Relaxed crystal structures

Fe8Co2Si (C2/m), relaxed in r2SCAN:
{"group": "C2/m", "cell": {"a": 13.426, "b": 4.026, "c": 4.677, "beta": 89.62}, "sites": [["Si", "2a", 0, 0, 0], ["Fe", "4i", 0.5453, 0, 0.7303], ["Fe", "4i", 0.091, 0, 0.4631], ["Co", "4i", 0.635, 0, 0.1802], ["Fe", "4i", 0.1829, 0, 0.913], ["Fe", "4i", 0.7271, 0, 0.6313]]}
